Relaxed structures from a DFT study of interstitial O at the Σ5 (310)[001] symmetric tilt grain boundary in CsCl-type NiAl

They can include metastable forms and reference structures, such as a clean host or a free molecule. Learned potentials proposed many of the starting structures, and made any amorphous part.

A slab (Al84Ni84O, net moment 1.4 μB), relaxed in r2SCAN with the first 24 atoms held:
169
Lattice="8.5913 0 0 0 9.056 0 0 0 38.56" pbc="T T F"
Al 1.433 8.987 15.665
Al 4.297 8.987 15.665
Al 7.16 8.987 15.665
Al 1.433 2.622 16.239
Al 4.297 2.622 16.239
Al 7.16 2.622 16.239
Ni 0.001 7.125 16.329
Ni 2.865 7.125 16.329
Ni 5.728 7.125 16.329
Ni 0.001 0.925 17.533
Ni 2.865 0.925 17.533
Ni 5.728 0.925 17.533
Al 1.433 5.325 17.505
Al 4.297 5.325 17.505
Al 7.16 5.325 17.505
Ni 0.001 7.131 18.692
Ni 2.865 7.131 18.692
Ni 5.728 7.131 18.692
Al 1.433 2.632 18.786
Al 4.297 2.632 18.786
Al 7.16 2.632 18.786
Al 1.433 8.985 19.389
Al 4.297 8.985 19.389
Al 7.16 8.985 19.389
Al 1.434 8.825 6.5
Al 4.298 8.825 6.5
Al 7.162 8.825 6.5
Ni 0.001 4.575 6.643
Ni 2.865 4.575 6.643
Ni 5.729 4.574 6.643
Al 1.434 2.725 7.248
Al 4.297 2.725 7.249
Al 7.161 2.725 7.248
Ni 0.002 7.136 7.399
Ni 2.866 7.136 7.399
Ni 5.73 7.135 7.399
Ni 0.002 0.877 8.125
Ni 2.866 0.877 8.125
Ni 5.73 0.877 8.125
Al 1.434 5.374 8.339
Al 4.297 5.374 8.339
Al 7.161 5.374 8.339
Ni 0.002 3.506 9.209
Ni 2.866 3.506 9.209
Ni 5.729 3.506 9.209
Al 1.434 8.079 9.167
Al 4.298 8.079 9.167
Al 7.162 8.079 9.167
Al 1.434 1.692 10.019
Al 4.298 1.692 10.019
Al 7.162 1.692 10.019
Ni 0.002 6.283 10.15
Ni 2.865 6.283 10.15
Ni 5.729 6.283 10.15
Al 1.434 4.436 10.986
Al 4.298 4.436 10.986
Al 7.161 4.436 10.986
Ni 0.002 8.957 10.995
Ni 2.866 8.957 10.995
Ni 5.729 8.957 10.995
Ni 0.002 2.598 11.845
Ni 2.866 2.598 11.845
Ni 5.73 2.599 11.844
Al 1.433 7.179 11.937
Al 4.297 7.179 11.937
Al 7.161 7.179 11.937
Al 1.433 0.805 12.777
Al 4.297 0.805 12.777
Al 7.161 0.805 12.777
Ni 0.002 5.354 12.795
Ni 2.865 5.354 12.795
Ni 5.729 5.354 12.795
Al 1.433 3.539 13.663
Al 4.297 3.539 13.663
Al 7.161 3.539 13.663
Ni 0.002 8.096 13.777
Ni 2.866 8.096 13.777
Ni 5.729 8.096 13.777
Ni 0.001 1.693 14.532
Ni 2.865 1.693 14.532
Ni 5.729 1.693 14.532
Al 1.433 6.258 14.605
Al 4.297 6.258 14.604
Al 7.161 6.258 14.605
Ni 0.001 4.486 15.504
Ni 2.865 4.486 15.504
Ni 5.729 4.486 15.504
Ni 0.001 4.508 19.497
Ni 2.866 4.508 19.497
Ni 5.729 4.508 19.496
Al 1.433 6.27 20.427
Al 4.298 6.271 20.429
Al 7.16 6.27 20.429
Ni 0 1.699 20.487
Ni 2.866 1.698 20.487
Ni 5.729 1.699 20.487
Al 1.434 3.565 21.34
Al 4.299 3.565 21.343
Al 7.16 3.565 21.342
Ni 0.001 8.088 21.277
Ni 2.865 8.088 21.277
Ni 5.73 8.091 21.279
Al 1.433 0.813 22.25
Ni 0.001 5.369 22.236
Ni 2.867 5.369 22.235
Ni 5.73 5.369 22.242
Al 4.297 0.814 22.253
Al 7.161 0.814 22.253
Ni 0.003 2.648 23.136
Ni 2.866 2.647 23.136
Ni 5.73 2.649 23.146
Al 1.434 7.176 23.133
Al 4.297 7.178 23.136
Al 7.162 7.178 23.136
Al 1.434 4.462 24.047
Al 4.298 4.462 24.056
Al 7.162 4.462 24.056
Ni 0.007 8.973 24.056
Ni 2.862 8.973 24.056
Ni 5.73 8.978 24.054
Al 1.435 1.75 24.935
Al 4.292 1.752 24.935
Al 7.169 1.752 24.935
Ni 0.009 6.261 24.973
Ni 2.861 6.261 24.973
Ni 5.73 6.26 24.971
Ni 0.013 3.559 25.856
Ni 2.858 3.558 25.855
Ni 5.73 3.551 25.87
Al 1.435 8.069 25.871
Al 4.289 8.072 25.856
Al 7.173 8.071 25.856
Ni 0.015 0.878 26.731
Ni 2.856 0.877 26.732
Ni 5.731 0.884 26.707
Al 1.435 5.348 26.804
Al 4.293 5.34 26.805
Al 7.169 5.34 26.805
Ni 5.731 7.138 27.624
Al 1.436 2.683 27.694
Al 4.269 2.677 27.685
Al 7.194 2.677 27.685
Ni 0.024 7.133 27.708
Ni 2.848 7.134 27.707
Al 1.436 8.978 28.501
Al 4.325 9.023 28.452
Al 7.137 9.023 28.451
Ni 5.731 4.398 28.681
Ni 0.04 4.505 28.726
Ni 2.832 4.505 28.727
Ni 0.039 1.676 29.447
Ni 2.833 1.675 29.448
Ni 5.731 1.754 29.395
Al 4.367 6.222 29.538
Al 7.097 6.222 29.538
Al 1.436 6.367 29.661
Ni 3.19 8.105 30.222
Ni 5.731 8.142 30.178
Ni 8.275 8.106 30.219
Al 1.436 3.533 30.465
Al 4.263 3.475 30.48
Al 7.2 3.477 30.478
O 1.437 7.614 31.062
Al 1.435 0.433 31.302
Al 4.363 0.731 31.336
Al 7.101 0.729 31.336
Ni 0.122 2.312 32.001
Ni 2.746 2.311 32.001
Ni 5.735 2.494 32.069
